Relaxed structures from a DFT study of cyclo[C(CH2CH3)(O)CCCCH] adsorbed on Ru(10-15)

They can include metastable forms and reference structures, such as a clean host or a free molecule. Learned potentials proposed many of the starting structures, and made any amorphous part.

A slab (C7H6ORu80), relaxed in rev-vdW-DF2 with the first 40 atoms held:
94
Lattice="12.5651 0 0 -1.1695 10.7792 0 0 0 25" pbc="T T F"
Ru 6.883 0.747 6
Ru 6.591 3.442 6
Ru 6.299 6.136 6
Ru 6.006 8.831 6
Ru 0.308 0.034 6.134
Ru 0.016 2.728 6.134
Ru -0.276 5.423 6.134
Ru -0.569 8.118 6.134
Ru 4.544 1.856 6.803
Ru 4.252 4.551 6.803
Ru 3.96 7.246 6.803
Ru 3.667 9.941 6.803
Ru 10.535 1.143 6.937
Ru 10.242 3.838 6.937
Ru 9.95 6.533 6.937
Ru 9.657 9.227 6.937
Ru 2.498 0.271 7.607
Ru 2.205 2.966 7.607
Ru 1.913 5.661 7.607
Ru 1.621 8.355 7.607
Ru 8.196 2.252 7.741
Ru 7.903 4.947 7.741
Ru 7.611 7.642 7.741
Ru 7.318 10.337 7.741
Ru 0.159 1.381 8.411
Ru -0.134 4.075 8.411
Ru -0.426 6.77 8.411
Ru -0.718 9.465 8.411
Ru 6.149 0.667 8.544
Ru 5.857 3.362 8.544
Ru 5.564 6.057 8.544
Ru 5.272 8.752 8.544
Ru 10.385 2.49 9.214
Ru 10.092 5.185 9.214
Ru 9.8 7.88 9.214
Ru 9.508 10.574 9.214
Ru 3.81 1.777 9.348
Ru 3.518 4.471 9.348
Ru 3.225 7.166 9.348
Ru 2.933 9.861 9.348
Ru 8.334 0.888 10.012
Ru 8.03 3.599 9.993
Ru 7.767 6.295 10.018
Ru 7.491 9.002 10.042
Ru 1.769 0.181 10.109
Ru 1.471 2.885 10.114
Ru 1.185 5.588 10.114
Ru 0.88 8.278 10.123
Ru 6.006 2.023 10.805
Ru 5.706 4.716 10.808
Ru 5.415 7.412 10.801
Ru 5.11 10.089 10.771
Ru 11.991 1.308 10.924
Ru 11.684 4.008 10.941
Ru 11.382 6.667 10.964
Ru 11.094 9.387 10.967
Ru 3.927 0.42 11.634
Ru 3.623 3.137 11.626
Ru 3.348 5.817 11.638
Ru 3.051 8.513 11.642
Ru 9.675 2.369 11.682
Ru 9.048 7.772 11.745
Ru 9.329 5.111 11.767
Ru 8.717 10.491 11.874
Ru 1.621 1.485 12.327
Ru 1.306 4.254 12.329
Ru 1.012 6.945 12.335
Ru 0.698 9.621 12.344
Ru 7.526 0.88 12.536
Ru 6.944 6.252 12.48
Ru 6.655 8.903 12.479
Ru 7.191 3.533 12.595
Ru 12.166 0.007 13.113
Ru 12.032 2.66 13.086
Ru 11.332 8.017 13.107
Ru 5.233 1.946 13.237
Ru 4.995 4.651 13.24
Ru 11.574 5.304 13.175
Ru 4.712 7.343 13.236
Ru 4.436 10.043 13.222
C 9.194 3.526 13.362
C 8.792 2.116 13.612
O 10.335 0.269 14.003
C 10.442 3.818 14.1
C 9.762 1.488 14.632
C 10.809 2.607 14.822
H 8.42 0.196 15.668
H 11.427 2.609 15.727
C 9.101 1.024 15.927
H 7.521 2.524 16.019
H 9.89 0.606 16.575
C 8.341 2.139 16.645
H 8.998 2.985 16.893
H 7.904 1.764 17.581

A slab (C7H6ORu80), relaxed in rev-vdW-DF2 with the first 40 atoms held:
94
Lattice="12.5651 0 0 -1.1695 10.7792 0 0 0 25" pbc="T T F"
Ru 6.883 0.747 6
Ru 6.591 3.442 6
Ru 6.299 6.136 6
Ru 6.006 8.831 6
Ru 0.308 0.034 6.134
Ru 0.016 2.728 6.134
Ru -0.276 5.423 6.134
Ru -0.569 8.118 6.134
Ru 4.544 1.856 6.803
Ru 4.252 4.551 6.803
Ru 3.96 7.246 6.803
Ru 3.667 9.941 6.803
Ru 10.535 1.143 6.937
Ru 10.242 3.838 6.937
Ru 9.95 6.533 6.937
Ru 9.657 9.227 6.937
Ru 2.498 0.271 7.607
Ru 2.205 2.966 7.607
Ru 1.913 5.661 7.607
Ru 1.621 8.355 7.607
Ru 8.196 2.252 7.741
Ru 7.903 4.947 7.741
Ru 7.611 7.642 7.741
Ru 7.318 10.337 7.741
Ru 0.159 1.381 8.411
Ru -0.134 4.075 8.411
Ru -0.426 6.77 8.411
Ru -0.718 9.465 8.411
Ru 6.149 0.667 8.544
Ru 5.857 3.362 8.544
Ru 5.564 6.057 8.544
Ru 5.272 8.752 8.544
Ru 10.385 2.49 9.214
Ru 10.092 5.185 9.214
Ru 9.8 7.88 9.214
Ru 9.508 10.574 9.214
Ru 3.81 1.777 9.348
Ru 3.518 4.471 9.348
Ru 3.225 7.166 9.348
Ru 2.933 9.861 9.348
Ru 8.329 0.898 10.011
Ru 8.034 3.593 9.994
Ru 7.767 6.29 10.02
Ru 7.46 8.979 10.007
Ru 1.771 0.185 10.116
Ru 1.472 2.885 10.12
Ru 1.184 5.591 10.111
Ru 0.886 8.283 10.125
Ru 6.015 2.016 10.808
Ru 5.711 4.716 10.811
Ru 5.419 7.41 10.799
Ru 5.106 10.095 10.777
Ru 11.986 1.3 10.947
Ru 11.681 4.013 10.942
Ru 11.381 6.677 10.959
Ru 11.094 9.404 10.979
Ru 3.936 0.424 11.641
Ru 3.626 3.132 11.638
Ru 3.348 5.818 11.644
Ru 3.052 8.522 11.648
Ru 9.678 2.347 11.706
Ru 9.334 5.108 11.75
Ru 9.045 7.785 11.733
Ru 8.755 10.466 11.693
Ru 1.597 1.505 12.333
Ru 1.304 4.25 12.327
Ru 1.02 6.958 12.328
Ru 0.69 9.623 12.346
Ru 6.952 6.255 12.482
Ru 6.673 8.924 12.466
Ru 7.592 0.869 12.576
Ru 7.211 3.536 12.583
Ru 12.019 2.699 13.103
Ru 11.333 8.013 13.111
Ru 12.058 0.034 13.176
Ru 5.268 1.952 13.236
Ru 5.003 4.649 13.241
Ru 11.564 5.341 13.157
Ru 4.724 7.346 13.233
Ru 4.457 10.046 13.227
C 9.167 3.468 13.397
C 8.925 2.031 13.679
C 10.399 3.917 14.093
O 10.68 0.424 14.51
C 9.908 1.595 14.823
C 10.847 2.816 14.905
H 11.521 2.91 15.763
H 8.549 0.384 15.935
H 7.472 2.663 15.896
C 9.154 1.287 16.123
C 8.274 2.435 16.615
H 8.858 3.356 16.766
H 9.908 1.022 16.882
H 7.804 2.173 17.573

A slab (C7H6ORu80), relaxed in rev-vdW-DF2 with the first 40 atoms held:
94
Lattice="12.5651 0 0 -1.1695 10.7792 0 0 0 25" pbc="T T F"
Ru 6.883 0.747 6
Ru 6.591 3.442 6
Ru 6.299 6.136 6
Ru 6.006 8.831 6
Ru 0.308 0.034 6.134
Ru 0.016 2.728 6.134
Ru -0.276 5.423 6.134
Ru -0.569 8.118 6.134
Ru 4.544 1.856 6.803
Ru 4.252 4.551 6.803
Ru 3.96 7.246 6.803
Ru 3.667 9.941 6.803
Ru 10.535 1.143 6.937
Ru 10.242 3.838 6.937
Ru 9.95 6.533 6.937
Ru 9.657 9.227 6.937
Ru 2.498 0.271 7.607
Ru 2.205 2.966 7.607
Ru 1.913 5.661 7.607
Ru 1.621 8.355 7.607
Ru 8.196 2.252 7.741
Ru 7.903 4.947 7.741
Ru 7.611 7.642 7.741
Ru 7.318 10.337 7.741
Ru 0.159 1.381 8.411
Ru -0.134 4.075 8.411
Ru -0.426 6.77 8.411
Ru -0.718 9.465 8.411
Ru 6.149 0.667 8.544
Ru 5.857 3.362 8.544
Ru 5.564 6.057 8.544
Ru 5.272 8.752 8.544
Ru 10.385 2.49 9.214
Ru 10.092 5.185 9.214
Ru 9.8 7.88 9.214
Ru 9.508 10.574 9.214
Ru 3.81 1.777 9.348
Ru 3.518 4.471 9.348
Ru 3.225 7.166 9.348
Ru 2.933 9.861 9.348
Ru 8.368 0.917 10.042
Ru 8.041 3.583 10.013
Ru 7.737 6.294 9.993
Ru 7.474 8.989 10.018
Ru 1.757 0.193 10.123
Ru 1.477 2.876 10.109
Ru 1.178 5.58 10.114
Ru 0.893 8.283 10.114
Ru 5.987 2.005 10.771
Ru 5.713 4.718 10.805
Ru 5.414 7.411 10.809
Ru 5.122 10.107 10.801
Ru 11.698 4.003 10.924
Ru 11.392 6.703 10.941
Ru 11.971 1.302 10.966
Ru 11.089 9.362 10.964
Ru 3.928 0.429 11.642
Ru 3.635 3.114 11.634
Ru 3.331 5.831 11.626
Ru 3.055 8.511 11.637
Ru 9.382 5.063 11.681
Ru 8.755 10.467 11.745
Ru 9.036 7.806 11.767
Ru 9.594 2.407 11.873
Ru 1.575 1.536 12.344
Ru 1.328 4.18 12.327
Ru 1.014 6.949 12.329
Ru 0.719 9.64 12.335
Ru 7.532 0.818 12.479
Ru 7.234 3.575 12.535
Ru 6.652 8.947 12.48
Ru 6.897 6.228 12.598
Ru 11.874 2.701 13.112
Ru 11.741 5.355 13.086
Ru 11.04 10.712 13.107
Ru 5.312 1.958 13.221
Ru 4.94 4.64 13.236
Ru 4.702 7.346 13.24
Ru 11.281 7.997 13.175
Ru 4.42 10.038 13.236
C 8.9 6.218 13.363
C 8.499 4.809 13.614
O 10.04 2.963 13.995
C 10.148 6.509 14.098
C 9.471 4.179 14.632
C 10.519 5.299 14.822
H 7.976 3.032 15.627
H 11.141 5.31 15.722
C 8.787 3.72 15.919
H 8.308 4.606 16.372
H 10.19 2.151 16.463
C 9.724 3.039 16.914
H 10.526 3.711 17.254
H 9.166 2.715 17.803

A slab (C7H6ORu80), relaxed in rev-vdW-DF2 with the first 40 atoms held:
94
Lattice="12.5651 0 0 -1.1695 10.7792 0 0 0 25" pbc="T T F"
Ru 6.883 0.747 6
Ru 6.591 3.442 6
Ru 6.299 6.136 6
Ru 6.006 8.831 6
Ru 0.308 0.034 6.134
Ru 0.016 2.728 6.134
Ru -0.276 5.423 6.134
Ru -0.569 8.118 6.134
Ru 4.544 1.856 6.803
Ru 4.252 4.551 6.803
Ru 3.96 7.246 6.803
Ru 3.667 9.941 6.803
Ru 10.535 1.143 6.937
Ru 10.242 3.838 6.937
Ru 9.95 6.533 6.937
Ru 9.657 9.227 6.937
Ru 2.498 0.271 7.607
Ru 2.205 2.966 7.607
Ru 1.913 5.661 7.607
Ru 1.621 8.355 7.607
Ru 8.196 2.252 7.741
Ru 7.903 4.947 7.741
Ru 7.611 7.642 7.741
Ru 7.318 10.337 7.741
Ru 0.159 1.381 8.411
Ru -0.134 4.075 8.411
Ru -0.426 6.77 8.411
Ru -0.718 9.465 8.411
Ru 6.149 0.667 8.544
Ru 5.857 3.362 8.544
Ru 5.564 6.057 8.544
Ru 5.272 8.752 8.544
Ru 10.385 2.49 9.214
Ru 10.092 5.185 9.214
Ru 9.8 7.88 9.214
Ru 9.508 10.574 9.214
Ru 3.81 1.777 9.348
Ru 3.518 4.471 9.348
Ru 3.225 7.166 9.348
Ru 2.933 9.861 9.348
Ru 8.368 0.917 10.041
Ru 8.042 3.583 10.016
Ru 7.738 6.294 9.994
Ru 7.474 8.989 10.018
Ru 1.757 0.194 10.123
Ru 1.477 2.876 10.108
Ru 1.179 5.58 10.113
Ru 0.893 8.283 10.114
Ru 5.987 2.005 10.77
Ru 5.713 4.717 10.803
Ru 5.415 7.411 10.808
Ru 5.123 10.107 10.8
Ru 11.698 4.002 10.924
Ru 11.391 6.704 10.939
Ru 11.971 1.303 10.967
Ru 11.089 9.362 10.963
Ru 3.929 0.43 11.643
Ru 3.635 3.115 11.633
Ru 3.332 5.83 11.626
Ru 3.054 8.512 11.637
Ru 9.379 5.061 11.688
Ru 8.755 10.467 11.745
Ru 9.036 7.805 11.764
Ru 9.596 2.405 11.873
Ru 1.574 1.537 12.344
Ru 1.329 4.18 12.326
Ru 1.015 6.951 12.328
Ru 0.72 9.641 12.334
Ru 7.533 0.816 12.476
Ru 7.24 3.578 12.53
Ru 6.653 8.947 12.48
Ru 6.897 6.229 12.598
Ru 11.876 2.702 13.114
Ru 11.745 5.357 13.081
Ru 11.039 10.711 13.106
Ru 5.306 1.956 13.223
Ru 4.94 4.643 13.234
Ru 4.7 7.346 13.238
Ru 11.28 7.998 13.172
Ru 4.42 10.038 13.234
C 8.89 6.204 13.375
C 8.5 4.795 13.636
O 10.052 2.961 14.023
C 10.145 6.513 14.091
C 9.491 4.178 14.65
C 10.533 5.308 14.813
H 7.026 2.848 15.402
H 8.384 1.709 15.557
H 11.153 5.324 15.716
C 7.926 2.608 15.995
C 8.906 3.775 16.006
H 8.433 4.676 16.434
H 9.763 3.529 16.658
H 7.6 2.37 17.018

A slab (C7H6ORu80), relaxed in rev-vdW-DF2 with the first 40 atoms held:
94
Lattice="12.5651 0 0 -1.1695 10.7792 0 0 0 25" pbc="T T F"
Ru 6.883 0.747 6
Ru 6.591 3.442 6
Ru 6.299 6.136 6
Ru 6.006 8.831 6
Ru 0.308 0.034 6.134
Ru 0.016 2.728 6.134
Ru -0.276 5.423 6.134
Ru -0.569 8.118 6.134
Ru 4.544 1.856 6.803
Ru 4.252 4.551 6.803
Ru 3.96 7.246 6.803
Ru 3.667 9.941 6.803
Ru 10.535 1.143 6.937
Ru 10.242 3.838 6.937
Ru 9.95 6.533 6.937
Ru 9.657 9.227 6.937
Ru 2.498 0.271 7.607
Ru 2.205 2.966 7.607
Ru 1.913 5.661 7.607
Ru 1.621 8.355 7.607
Ru 8.196 2.252 7.741
Ru 7.903 4.947 7.741
Ru 7.611 7.642 7.741
Ru 7.318 10.337 7.741
Ru 0.159 1.381 8.411
Ru -0.134 4.075 8.411
Ru -0.426 6.77 8.411
Ru -0.718 9.465 8.411
Ru 6.149 0.667 8.544
Ru 5.857 3.362 8.544
Ru 5.564 6.057 8.544
Ru 5.272 8.752 8.544
Ru 10.385 2.49 9.214
Ru 10.092 5.185 9.214
Ru 9.8 7.88 9.214
Ru 9.508 10.574 9.214
Ru 3.81 1.777 9.348
Ru 3.518 4.471 9.348
Ru 3.225 7.166 9.348
Ru 2.933 9.861 9.348
Ru 8.336 0.895 10.006
Ru 8.037 3.593 10.014
Ru 7.742 6.287 9.995
Ru 7.474 8.984 10.02
Ru 1.763 0.199 10.125
Ru 1.478 2.88 10.115
Ru 1.18 5.58 10.12
Ru 0.892 8.286 10.111
Ru 5.983 2.011 10.777
Ru 5.723 4.71 10.807
Ru 5.419 7.411 10.811
Ru 5.127 10.105 10.798
Ru 11.694 3.994 10.947
Ru 11.388 6.708 10.941
Ru 11.972 1.319 10.978
Ru 11.089 9.371 10.959
Ru 3.929 0.438 11.649
Ru 3.643 3.119 11.64
Ru 3.335 5.826 11.638
Ru 3.054 8.513 11.643
Ru 9.634 2.381 11.69
Ru 9.384 5.041 11.711
Ru 9.042 7.803 11.746
Ru 8.752 10.481 11.733
Ru 1.565 1.539 12.347
Ru 1.305 4.2 12.332
Ru 1.011 6.946 12.326
Ru 0.728 9.653 12.328
Ru 7.55 0.837 12.464
Ru 6.661 8.949 12.482
Ru 7.305 3.563 12.574
Ru 6.919 6.231 12.588
Ru 11.729 5.395 13.099
Ru 11.04 10.708 13.111
Ru 5.329 1.959 13.228
Ru 11.766 2.727 13.178
Ru 4.975 4.647 13.234
Ru 4.71 7.344 13.241
Ru 11.268 8.034 13.156
Ru 4.432 10.041 13.231
C 8.865 6.143 13.413
C 8.637 4.708 13.698
C 10.101 6.608 14.089
O 10.413 3.117 14.536
C 9.638 4.285 14.84
C 10.567 5.514 14.9
H 7.24 2.836 15.468
H 11.245 5.619 15.754
H 8.659 1.885 15.961
C 8.06 2.775 16.204
C 8.916 4.037 16.174
H 8.305 4.93 16.39
H 9.694 3.982 16.954
H 7.613 2.635 17.199
